Relaxed structures: C2/c BiO2(100) on Fm-3m HfO2(110)

2 cells of BiO2(100) on 3 of HfO2(110), with [010] along [001]; the film is strained by −2.5% and −3.9% in the plane and +2.6% along its normal. The learned potential PET-MAD placed the film on the substrate, for up to three pairs of terminations. DFT then relaxed up to 6 Å on each side of the interface, with the rest of the substrate held and the rest of the film rigid, and the same atoms of each slab alone.

The interface (32 Bi, 33 Hf and 130 O atoms), relaxed in r2SCAN+rVV10:
195
Lattice="0 5.0379 0 -10.6871 0 0 0 0 56" pbc="T T F"
O -8.905 1.212 6.737
O -5.343 1.212 6.737
O -1.781 1.212 6.737
O -8.905 3.824 6.734
O -5.343 3.824 6.734
O -1.781 3.824 6.734
Hf -7.124 5.034 6.991
Hf -3.561 5.034 6.991
Hf 0.001 5.034 6.991
Hf -8.904 2.517 8.389
Hf -5.342 2.517 8.389
Hf -1.779 2.517 8.389
O -10.686 1.262 8.561
O -7.124 1.262 8.561
O -3.561 1.262 8.561
O -10.685 3.763 8.56
O -7.123 3.763 8.56
O -3.56 3.763 8.56
O -8.905 1.262 10.341
O -5.343 1.262 10.341
O -1.78 1.262 10.341
O -8.905 3.783 10.341
O -5.343 3.783 10.341
O -1.781 3.783 10.341
Hf -7.126 0 10.413
Hf -3.563 0 10.413
Hf -0.001 0 10.413
O -7.125 1.26 12.126
O -3.562 1.26 12.126
O 0 1.26 12.126
Hf -8.906 2.519 12.126
Hf -5.343 2.519 12.126
Hf -1.781 2.519 12.126
O -7.125 3.779 12.126
O -3.562 3.779 12.126
O 0 3.779 12.126
Hf -7.125 0 13.908
Hf -3.562 0 13.908
Hf 0 0 13.908
O -8.906 1.26 13.908
O -5.343 1.26 13.908
O -1.781 1.26 13.908
O -8.906 3.779 13.908
O -5.343 3.779 13.908
O -1.781 3.779 13.908
O -7.125 1.26 15.689
O -3.562 1.26 15.689
O 0 1.26 15.689
Hf -8.906 2.519 15.689
Hf -5.343 2.519 15.689
Hf -1.781 2.519 15.689
O -7.125 3.779 15.689
O -3.562 3.779 15.689
O 0 3.779 15.689
Hf -7.125 0 17.47
Hf -3.562 0 17.47
Hf 0 0 17.47
O -8.906 1.26 17.47
O -5.343 1.26 17.47
O -1.781 1.26 17.47
O -8.906 3.779 17.47
O -5.343 3.779 17.47
O -1.781 3.779 17.47
O -7.125 1.26 19.251
O -3.562 1.26 19.251
O 0 1.26 19.251
Hf -8.906 2.519 19.251
Hf -5.343 2.519 19.251
Hf -1.781 2.519 19.251
O -7.125 3.779 19.251
O -3.562 3.779 19.251
O 0 3.779 19.251
Hf -0.006 0.01 21
Hf -3.57 0.089 20.971
O -8.863 1.361 21.045
O -1.765 1.461 21.01
O -8.986 3.92 20.967
O -5.384 1.331 21.088
O -5.15 3.838 21.146
Hf -7.152 4.989 21.07
O -1.883 3.938 21.212
O -7.142 3.389 22.401
O -3.366 0.946 22.846
O -0.011 1.062 22.77
O -10.682 3.552 22.831
Hf -8.885 2.44 22.899
Hf -5.453 2.422 22.912
Hf -1.824 2.454 22.912
O -7.185 0.961 22.983
O -3.687 3.417 23.506
Hf -10.523 4.915 24.427
O -5.215 0.956 24.51
O -8.771 3.91 24.458
O -1.632 1.252 24.637
O -9.056 1.372 24.673
O -6.166 3.437 24.752
O -1.593 3.804 24.796
Hf -3.289 5.023 24.758
Hf -7.253 0.171 24.878
Bi -0.429 2.304 26.321
Bi -5.119 2.4 26.314
O -10.3 0.146 26.67
O -6.965 1.135 26.73
O -4.237 4.678 26.663
O -2.166 1.309 27.061
O -6.493 3.563 27.827
O -9.347 2.762 27.958
O -1.327 3.609 28.095
O -4.124 2.603 28.545
Bi -7.588 1.975 28.674
Bi -10.258 4.526 28.703
Bi -4.834 4.514 28.786
Bi -2.241 1.937 28.983
O -8.477 0.23 29.371
O -5.971 1.016 29.585
O -0.457 1.13 29.645
O -3.176 0.221 29.767
O -7.996 2.756 30.607
O -10.664 3.731 30.645
O -5.362 3.739 30.698
O -2.581 2.682 30.855
Bi -9.857 2.062 31.798
Bi -4.514 2.062 31.798
Bi -7.167 4.469 31.791
Bi -1.823 4.469 31.791
O -6.329 2.813 32.921
O -0.986 2.813 32.921
O -9.001 3.717 32.921
O -3.658 3.717 32.921
O -5.804 0.356 33.943
O -0.461 0.356 33.943
O -8.477 1.146 33.947
O -3.134 1.146 33.947
Bi -6.785 2.008 34.801
Bi -1.442 2.008 34.801
Bi -9.457 4.525 34.8
Bi -4.113 4.525 34.8
O -10.438 2.871 35.659
O -5.095 2.871 35.659
O -7.767 3.658 35.659
O -2.423 3.658 35.659
O -9.917 0.3 36.676
O -4.573 0.3 36.676
O -7.243 1.193 36.678
O -1.9 1.193 36.678
Bi -9.052 1.95 37.804
Bi -3.708 1.95 37.804
Bi -6.399 4.58 37.811
Bi -1.055 4.58 37.811
O -8.214 0.294 38.934
O -2.871 0.294 38.934
O -5.543 1.198 38.934
O -0.199 1.198 38.934
O -7.69 2.875 39.956
O -2.346 2.875 39.956
O -10.362 3.665 39.96
O -5.019 3.665 39.96
Bi -5.998 2.006 40.813
Bi -0.655 2.006 40.813
Bi -8.67 4.527 40.813
Bi -3.327 4.527 40.813
O -6.98 0.352 41.672
O -1.636 0.352 41.672
O -9.652 1.139 41.672
O -4.308 1.139 41.672
O -6.458 2.819 42.689
O -1.115 2.819 42.689
O -9.128 3.712 42.691
O -3.785 3.712 42.691
Bi -8.284 2.062 43.824
Bi -2.94 2.062 43.824
Bi -5.593 4.469 43.817
Bi -0.25 4.469 43.817
O -10.129 2.786 44.939
O -4.785 2.786 44.939
O -7.451 3.743 44.966
O -2.107 3.743 44.966
O -9.626 0.336 45.89
O -4.282 0.336 45.89
O -7.025 1.221 45.989
O -1.682 1.221 45.989
Bi -10.606 1.944 46.8
Bi -5.262 1.944 46.8
Bi -7.932 4.559 46.817
Bi -2.589 4.559 46.817
O -6.123 3.758 47.524
O -0.78 3.758 47.524
O -9.009 2.957 47.697
O -3.665 2.957 47.697
O -8.391 0.235 48.693
O -3.047 0.235 48.693
O -5.659 1.207 48.69
O -0.316 1.207 48.69
Bi -10.211 4.376 49.235
Bi -4.868 4.376 49.235

The strained slab of C2/c BiO2(100) alone (32 Bi and 64 O atoms), relaxed in r2SCAN+rVV10:
96
Lattice="0 5.0379 0 -10.6871 0 0 0 0 36" pbc="T T F"
Bi -10.624 2.15 6.594
Bi -5.28 2.15 6.595
O -9.816 0.3 7.141
O -4.472 0.3 7.141
O -7.097 1.25 7.125
O -1.753 1.25 7.125
O -6.461 3.559 8.116
O -1.117 3.559 8.116
O -9.341 2.795 8.276
O -3.997 2.795 8.277
Bi -7.558 1.965 8.991
Bi -2.214 1.965 8.991
Bi -10.218 4.585 9.014
Bi -4.874 4.585 9.014
O -8.471 0.281 9.838
O -3.128 0.28 9.837
O -5.861 1.156 9.908
O -0.517 1.156 9.908
O -8.028 2.792 10.846
O -2.685 2.792 10.846
O -5.35 3.739 10.874
O -0.006 3.739 10.874
Bi -9.877 2.059 11.989
Bi -4.533 2.059 11.989
Bi -7.186 4.466 11.982
Bi -1.843 4.466 11.982
O -6.349 2.811 13.112
O -1.005 2.811 13.112
O -9.021 3.714 13.112
O -3.678 3.714 13.112
O -5.824 0.353 14.134
O -0.481 0.353 14.134
O -8.497 1.143 14.138
O -3.154 1.143 14.138
Bi -6.805 2.005 14.992
Bi -1.461 2.005 14.992
Bi -9.476 4.522 14.991
Bi -4.133 4.522 14.991
O -10.458 2.868 15.85
O -5.114 2.868 15.85
O -7.787 3.655 15.85
O -2.443 3.655 15.85
O -9.937 0.297 16.867
O -4.593 0.297 16.867
O -7.263 1.191 16.869
O -1.919 1.191 16.869
Bi -9.071 1.947 17.995
Bi -3.728 1.947 17.995
Bi -6.418 4.578 18.002
Bi -1.075 4.578 18.002
O -8.234 0.291 19.125
O -2.891 0.291 19.125
O -5.563 1.195 19.125
O -0.219 1.195 19.125
O -7.709 2.872 20.147
O -2.366 2.872 20.147
O -10.382 3.662 20.151
O -5.039 3.662 20.151
Bi -6.018 2.003 21.004
Bi -0.674 2.003 21.004
Bi -8.69 4.524 21.005
Bi -3.347 4.524 21.005
O -7 0.349 21.863
O -1.656 0.349 21.863
O -9.671 1.136 21.863
O -4.328 1.136 21.863
O -6.478 2.816 22.88
O -1.135 2.816 22.88
O -9.148 3.71 22.881
O -3.804 3.71 22.881
Bi -8.304 2.059 24.015
Bi -2.96 2.059 24.015
Bi -5.613 4.466 24.008
Bi -0.269 4.466 24.008
O -10.149 2.783 25.13
O -4.805 2.783 25.13
O -7.471 3.74 25.157
O -2.127 3.74 25.157
O -9.646 0.333 26.081
O -4.302 0.333 26.081
O -7.045 1.218 26.179
O -1.702 1.218 26.179
Bi -10.626 1.941 26.991
Bi -5.282 1.941 26.991
Bi -7.952 4.556 27.008
Bi -2.608 4.556 27.008
O -6.143 3.755 27.715
O -0.8 3.755 27.715
O -9.028 2.954 27.888
O -3.685 2.954 27.888
O -8.411 0.233 28.884
O -3.067 0.233 28.884
O -5.679 1.204 28.881
O -0.336 1.204 28.881
Bi -10.231 4.374 29.426
Bi -4.888 4.374 29.426
